Relaxed surfaces of CdHgMg2S4 (I-42m)

Miller indices refer to the conventional cell with roughly a = 5.8 Å, c = 11.5 Å. A slab's termination, or an adsorbate's site, needn't be the most stable one. Unless it was free, the lattice is the bulk crystal's, which may come from another functional.

A (001) slab (3 Cd, 3 Hg, 6 Mg and 12 S atoms), relaxed in r2SCAN with the first 14 atoms held:
24
Lattice="5.7994 0 0 0 5.7994 0 0 0 31.5914" pbc="T T F"
S 4.337 1.462 11.405
S 1.462 4.337 11.405
Hg 0 0 12.927
Cd 2.9 2.9 12.927
S 1.462 1.462 14.449
S 4.337 4.337 14.449
Mg 2.9 0 15.796
Mg 0 2.9 15.796
S 4.362 1.438 17.142
S 1.438 4.362 17.142
Cd 0 0 18.664
Hg 2.9 2.9 18.664
S 1.438 1.438 20.187
S 4.362 4.362 20.187
Cd 0 0 8.361
S 1.628 1.628 8.677
S 4.171 4.171 8.677
Mg 2.9 0 10.05
Mg 0 2.9 10.05
Mg 2.9 0 21.548
Mg 0 2.9 21.548
S 4.166 1.634 22.935
S 1.634 4.166 22.935
Hg 0 0 23.189

A (102) slab (6 Cd, 6 Hg, 12 Mg and 24 S atoms), relaxed in r2SCAN:
48
Lattice="5.7994 0 0 0 16.3153 0 0 0 24.7187" pbc="T T F"
S 4.459 10.11 7
S 4.39 1.911 7.084
S 4.261 6.176 7.203
S 4.28 14.289 7.223
Hg 5.389 4.062 7.707
Mg 5.552 8.107 7.687
Cd 5.502 12.229 7.713
Mg 5.535 16.239 7.716
Hg 3.055 10.149 9.075
Cd 2.966 1.992 9.165
Mg 2.938 6.063 9.238
Mg 2.956 14.209 9.249
S 1.528 8.065 9.294
S 1.539 16.205 9.291
S 1.522 4.068 9.395
S 1.532 12.212 9.413
S 4.449 5.993 11.214
S 4.429 14.123 11.243
S 4.382 2.033 11.334
S 4.414 10.172 11.336
Mg 0.079 3.986 11.385
Cd 0.081 8.105 11.41
Mg 0.082 12.136 11.412
Hg 0.067 16.266 11.447
Mg 2.978 1.934 13.334
Hg 2.966 5.97 13.272
Mg 2.981 10.1 13.307
Cd 2.981 14.13 13.309
S 1.483 3.887 13.384
S 1.515 12.064 13.383
S 1.53 8.113 13.476
S 1.549 16.243 13.505
S 4.422 1.852 15.324
S 4.432 10.024 15.306
S 4.439 6.031 15.427
S 4.428 14.171 15.424
Mg 0.056 8.027 15.469
Mg 0.038 16.173 15.481
Cd 0.067 3.928 15.554
Hg 0.155 12.087 15.644
Hg 2.489 1.859 17.011
Mg 2.636 5.997 17.003
Cd 2.603 10.006 17.005
Mg 2.653 14.129 17.032
S 1.38 7.946 17.495
S 1.362 16.06 17.515
S 1.49 4.01 17.635
S 1.56 12.126 17.719

A (001) slab (3 Cd, 3 Hg, 6 Mg and 12 S atoms), relaxed in r2SCAN with the first 12 atoms held:
24
Lattice="5.7994 0 0 0 5.7994 0 0 0 30.0692" pbc="T T F"
Hg 0 0 11.405
Cd 2.9 2.9 11.405
S 1.462 1.462 12.927
S 4.337 4.337 12.927
Mg 2.9 0 14.273
Mg 0 2.9 14.273
S 4.362 1.438 15.62
S 1.438 4.362 15.62
Cd 0 0 17.142
Hg 2.9 2.9 17.142
S 1.438 1.438 18.664
S 4.362 4.362 18.664
S 0.757 0.757 7.274
S 5.042 5.042 7.274
Mg 2.9 0 8.497
Mg 0 2.9 8.497
S 4.28 1.52 9.871
S 1.52 4.28 9.871
Mg 2.9 0 20.016
Mg 0 2.9 20.016
S 4.523 1.276 21.392
S 1.276 4.523 21.392
Cd 2.9 2.9 21.773
Hg 0 0 24.602

A (110) slab (3 Cd, 3 Hg, 6 Mg and 12 S atoms), relaxed in r2SCAN with the first 8 atoms held:
24
Lattice="7.052 0 0 -2.2828 6.6723 0 0 0 24.6493" pbc="T T F"
Mg 3.526 0 11.308
S 3.623 2.451 11.291
Mg -1.141 3.336 11.308
S -1.044 5.787 11.325
Cd 0 0 13.358
S -0.056 2.539 13.358
Hg 2.385 3.336 13.358
S 2.349 5.904 13.358
S -1.075 5.809 7.013
S 3.551 2.502 7.087
Mg 3.262 0.203 7.593
Mg 5.633 3.521 7.593
Hg -2.192 6.608 9.127
Cd 2.409 3.319 9.186
S -0.016 2.531 9.283
S 2.369 5.868 9.283
S 3.676 2.413 15.396
S -1.047 5.789 15.393
Mg -1.112 3.348 15.457
Mg 1.242 6.641 15.457
Hg 6.679 0.267 17.001
Cd 2.142 3.51 16.997
S -0.077 2.632 17.543
S 2.254 5.893 17.543

A (101) slab (6 Cd, 6 Hg, 12 Mg and 24 S atoms), relaxed in r2SCAN with the first 22 atoms held:
48
Lattice="7.052 0 0 -2.2828 10.5729 0 0 0 29.9075" pbc="T T F"
Mg 3.526 1.591 11.69
Mg -1.141 6.877 11.69
S 2.441 3.684 12.366
S 4.825 8.97 12.366
Hg 0 3.181 12.984
Hg 2.385 8.467 12.984
S 3.429 0.057 13.602
S 5.814 5.344 13.602
Mg 3.526 4.772 14.278
Mg -1.141 10.058 14.278
S 0.036 1.561 14.976
S 2.421 6.847 14.976
Cd 4.667 1.076 15.572
Cd 0 6.362 15.572
S 3.429 3.211 16.168
S -1.238 8.498 16.168
Mg 1.141 2.666 16.866
Mg 3.526 7.953 16.866
S 0.056 4.76 17.542
S 2.441 10.046 17.542
Hg 4.667 4.257 18.16
Hg 0 9.543 18.16
S 4.973 2.281 7.073
Hg 2.94 3.192 7.648
S 1.097 4.556 8.251
S 3.558 9.662 8.275
Mg 6.059 3.429 8.836
Hg 4.27 7.525 8.822
Mg 1.47 9.402 9.459
S 2.387 0.701 9.745
S 4.845 5.521 9.891
Cd 0.068 0.071 10.369
Cd 2.232 5.179 10.371
S 1.145 7.469 10.921
S 5.82 2.16 10.989
S 1.081 1.157 18.806
S 3.419 6.423 18.764
Mg 5.806 0.568 19.359
Mg 1.163 5.738 19.565
S 5.331 2.8 20.22
S -0.023 7.89 20.205
Cd 4.53 7.946 20.399
Mg 0.591 2.252 21.101
S 3.373 9.833 21.402
S 1.525 4.434 21.527
Mg 0.974 9.703 21.509
Cd 3.389 2.802 21.673
S 2.074 0.89 22.537
